Relaxed point defects in SiC (P63mc)

Each is one defect in a periodic cell, named by the atoms that it adds and removes. Nearby atoms may have rearranged, and its site needn't be the most stable one. Unless it was free, the lattice is the bulk crystal's, which may come from another functional.

As in place of one Si atom (AsC78Si77, charge +1), relaxed in r2SCAN:
156
Lattice="10.7639 2.6634 5.0481 6.1508 5.3267 -10.0961 -1.5377 7.9901 10.0961" pbc="T T T"
Si 7.713 6.201 -7.531
C 10.764 6.215 -5.65
C 4.611 6.216 -5.648
C 7.688 6.215 -5.648
Si 4.613 4.436 -5.022
Si 7.688 4.435 -5.022
Si 6.15 7.103 -5.02
Si 9.229 7.103 -5.022
Si 12.299 7.1 -5.022
C 4.612 4.439 -3.128
C 7.687 4.44 -3.128
C 6.149 7.103 -3.128
C 9.224 7.102 -3.128
C 12.302 7.102 -3.127
C 15.379 7.102 -3.127
C 7.688 9.766 -3.128
C 10.763 9.766 -3.127
C 13.839 9.766 -3.127
Si 3.077 3.552 -2.505
Si 6.15 3.552 -2.502
Si 4.613 6.215 -2.5
Si 7.687 6.215 -2.502
Si 10.761 6.215 -2.502
Si 13.835 6.212 -2.499
Si 6.151 8.878 -2.5
Si 9.225 8.878 -2.501
Si 12.295 8.876 -2.498
Si 15.353 8.865 -2.483
C 1.569 0.87 -0.617
C 3.075 3.551 -0.604
C 6.15 3.552 -0.605
C 4.613 6.215 -0.603
C 7.687 6.215 -0.606
C 10.763 6.215 -0.603
C 13.839 6.215 -0.604
C 6.151 8.878 -0.604
C 9.226 8.878 -0.605
C 12.3 8.879 -0.603
C 4.614 11.542 -0.603
C 7.692 11.541 -0.606
C 10.763 11.541 -0.603
C 13.838 11.543 -0.602
Si 3.105 1.785 0.031
Si 4.618 4.442 0.025
Si 7.687 4.44 0.018
Si 10.763 4.44 0.016
Si 1.56 4.458 0.031
Si 3.079 7.104 0.025
Si 6.151 7.103 0.024
Si 9.223 7.103 0.018
Si 12.302 7.103 0.019
Si 4.615 9.759 0.026
Si 7.69 9.762 0.024
Si 10.762 9.766 0.023
Si 13.835 9.768 0.027
Si 6.158 12.399 0.031
Si 9.23 12.427 0.026
Si 12.299 12.429 0.024
C 3.077 1.776 1.922
C 1.539 4.439 1.921
C 4.614 4.439 1.921
C 7.686 4.439 1.918
C 10.765 4.439 1.927
C 3.077 7.102 1.921
C 6.152 7.102 1.921
C 9.225 7.103 1.918
C 12.304 7.104 1.918
C 4.615 9.766 1.922
C 7.69 9.765 1.921
C 10.765 9.765 1.921
C 13.84 9.766 1.921
C 6.152 12.427 1.921
C 9.229 12.428 1.922
C 12.303 12.429 1.921
C 15.377 12.43 1.921
C 0.001 1.776 1.963
Si 6.149 3.55 2.545
Si 9.218 3.547 2.515
Si 1.54 6.222 2.55
Si 4.615 6.216 2.548
Si 7.687 6.216 2.543
Si 10.764 6.224 2.515
Si 3.077 8.878 2.548
Si 6.153 8.877 2.548
Si 9.228 8.88 2.544
Si 12.303 8.881 2.545
Si 7.695 11.537 2.55
Si 10.767 11.54 2.548
Si 13.84 11.542 2.548
Si 12.301 14.202 2.545
Si 3.08 3.554 2.553
Si 4.614 11.537 2.554
Si 9.233 14.201 2.551
C 6.148 3.549 4.444
C 9.194 3.534 4.43
C -0.001 3.553 4.448
C 3.075 3.552 4.446
C 1.537 6.216 4.444
C 4.612 6.216 4.445
C 7.688 6.215 4.444
C 10.764 6.251 4.43
C 3.075 8.878 4.444
C 6.151 8.878 4.445
C 9.227 8.882 4.443
C 12.301 8.88 4.444
C 4.612 11.541 4.446
C 7.689 11.542 4.445
C 10.764 11.542 4.446
C 13.84 11.542 4.445
C 12.3 14.204 4.444
Si 1.54 4.441 5.074
Si 4.609 4.442 5.074
Si 7.659 4.449 5.079
As 10.764 4.439 5.075
Si 3.075 7.103 5.072
Si 6.145 7.105 5.073
Si 9.204 7.122 5.078
Si 1.54 9.766 5.067
Si 4.613 9.765 5.073
Si 7.685 9.768 5.073
Si 10.765 9.769 5.073
Si 9.227 12.428 5.073
Si 12.302 12.425 5.073
Si 13.835 15.063 5.079
C 0.002 7.1 6.966
C 3.076 7.102 6.969
C 6.151 7.102 6.969
C 9.226 7.102 6.969
C 1.541 9.766 6.967
C 4.614 9.766 6.969
C 7.688 9.766 6.969
C 10.764 9.766 6.969
C 9.226 12.429 6.97
C 12.303 12.429 6.969
Si 1.541 6.213 7.592
Si 4.613 6.215 7.597
Si 7.684 6.218 7.602
Si 10.764 6.242 7.613
Si 0.009 8.874 7.563
Si 3.079 8.876 7.592
Si 6.15 8.879 7.596
Si 9.225 8.884 7.597
Si 7.687 11.543 7.594
Si 10.764 11.543 7.594
C 3.078 8.876 9.491
C 6.15 8.878 9.492
C 9.225 8.878 9.492
C 7.688 11.542 9.493
C 10.763 11.543 9.493
Si 9.222 7.104 10.122
Si 4.617 9.767 10.12
Si 7.687 9.765 10.115
Si 10.763 9.765 10.115
C 4.614 9.765 12.017
C 7.689 9.763 12.015
Si 9.227 8.877 12.64

As in place of one Si atom (AsC78Si77, atomic moments summing to 0.4 μB), relaxed in r2SCAN:
156
Lattice="10.7639 2.6634 5.0481 6.1508 5.3267 -10.0961 -1.5377 7.9901 10.0961" pbc="T T T"
Si 7.709 6.204 -7.534
C 4.611 6.213 -5.65
C 7.691 6.213 -5.646
C 10.763 6.211 -5.649
Si 4.614 4.436 -5.022
Si 7.69 4.438 -5.021
Si 6.151 7.103 -5.029
Si 9.228 7.1 -5.021
Si 12.3 7.097 -5.024
C 4.616 4.44 -3.127
C 7.69 4.439 -3.126
C 6.151 7.103 -3.132
C 9.227 7.102 -3.126
C 12.302 7.1 -3.126
C 15.376 7.098 -3.129
C 7.689 9.765 -3.126
C 10.763 9.766 -3.127
C 13.837 9.763 -3.129
Si 3.077 3.554 -2.503
Si 6.153 3.552 -2.5
Si 4.615 6.217 -2.5
Si 7.688 6.215 -2.503
Si 10.764 6.213 -2.498
Si 13.838 6.209 -2.5
Si 6.15 8.877 -2.5
Si 9.226 8.877 -2.5
Si 12.298 8.876 -2.499
Si 15.36 8.865 -2.49
C 1.607 0.853 -0.621
C 3.077 3.556 -0.604
C 6.152 3.552 -0.604
C 4.615 6.218 -0.603
C 7.687 6.216 -0.607
C 10.764 6.213 -0.598
C 13.84 6.213 -0.605
C 6.151 8.878 -0.603
C 9.227 8.876 -0.604
C 12.301 8.878 -0.604
C 4.613 11.544 -0.604
C 7.692 11.535 -0.604
C 10.763 11.54 -0.602
C 13.839 11.541 -0.603
Si 3.102 1.782 0.029
Si 4.617 4.443 0.023
Si 7.686 4.442 0.02
Si 10.764 4.439 0.034
Si 1.556 4.472 0.026
Si 3.084 7.115 0.024
Si 6.15 7.104 0.024
Si 9.224 7.102 0.02
Si 12.305 7.103 0.021
Si 4.613 9.765 0.023
Si 7.691 9.76 0.023
Si 10.763 9.764 0.025
Si 13.837 9.766 0.026
Si 6.161 12.407 0.028
Si 9.226 12.43 0.025
Si 12.301 12.428 0.026
C 3.079 1.776 1.923
C 1.541 4.444 1.92
C 4.613 4.44 1.921
C 7.682 4.441 1.915
C 10.761 4.441 1.949
C 3.079 7.105 1.922
C 6.151 7.102 1.922
C 9.221 7.105 1.915
C 12.31 7.107 1.914
C 4.615 9.767 1.921
C 7.69 9.765 1.921
C 10.765 9.764 1.922
C 13.841 9.767 1.921
C 6.153 12.428 1.922
C 9.227 12.428 1.922
C 12.302 12.426 1.922
C 15.378 12.43 1.92
C 0.004 1.774 1.978
Si 6.151 3.549 2.548
Si 9.204 3.535 2.528
Si 1.541 6.22 2.55
Si 4.614 6.217 2.549
Si 7.689 6.214 2.544
Si 10.768 6.243 2.528
Si 3.078 8.879 2.549
Si 6.152 8.878 2.549
Si 9.228 8.877 2.549
Si 12.303 8.88 2.549
Si 10.765 11.538 2.549
Si 13.842 11.542 2.549
Si 12.302 14.202 2.549
Si 3.078 3.554 2.551
Si 4.614 11.538 2.55
Si 7.692 11.539 2.55
Si 9.231 14.202 2.551
C 3.069 3.55 4.446
C 6.131 3.548 4.444
C 9.135 3.49 4.419
C -0.002 3.555 4.447
C 1.539 6.216 4.446
C 4.611 6.215 4.446
C 7.69 6.21 4.445
C 10.772 6.321 4.419
C 3.076 8.879 4.445
C 6.15 8.877 4.446
C 9.216 8.889 4.445
C 12.312 8.896 4.445
C 4.614 11.541 4.446
C 7.687 11.544 4.446
C 10.759 11.535 4.445
C 13.843 11.547 4.445
C 12.29 14.185 4.445
Si 1.537 4.44 5.075
Si 4.602 4.439 5.073
Si 7.651 4.434 5.074
As 10.754 4.444 5.055
Si 3.076 7.104 5.073
Si 6.148 7.102 5.073
Si 9.209 7.131 5.073
Si 1.54 9.767 5.07
Si 4.613 9.764 5.073
Si 7.683 9.772 5.073
Si 10.764 9.764 5.072
Si 9.226 12.426 5.074
Si 12.296 12.415 5.071
Si 13.821 15.057 5.074
C 0.002 7.098 6.966
C 3.077 7.103 6.97
C 6.153 7.101 6.97
C 9.226 7.103 6.967
C 1.544 9.769 6.966
C 4.616 9.765 6.97
C 7.689 9.766 6.971
C 10.765 9.764 6.97
C 9.227 12.428 6.971
C 12.302 12.425 6.97
Si 1.539 6.215 7.595
Si 4.614 6.214 7.597
Si 7.688 6.214 7.598
Si 10.766 6.237 7.607
Si 0.016 8.871 7.577
Si 3.078 8.878 7.596
Si 6.153 8.878 7.597
Si 9.227 8.88 7.596
Si 7.69 11.543 7.599
Si 10.764 11.54 7.597
C 3.087 8.881 9.494
C 6.155 8.877 9.493
C 9.228 8.878 9.491
C 7.69 11.542 9.498
C 10.763 11.542 9.498
Si 9.224 7.104 10.121
Si 4.623 9.767 10.121
Si 7.691 9.762 10.117
Si 10.765 9.762 10.119
C 4.615 9.764 12.018
C 7.689 9.757 12.011
Si 9.227 8.878 12.641
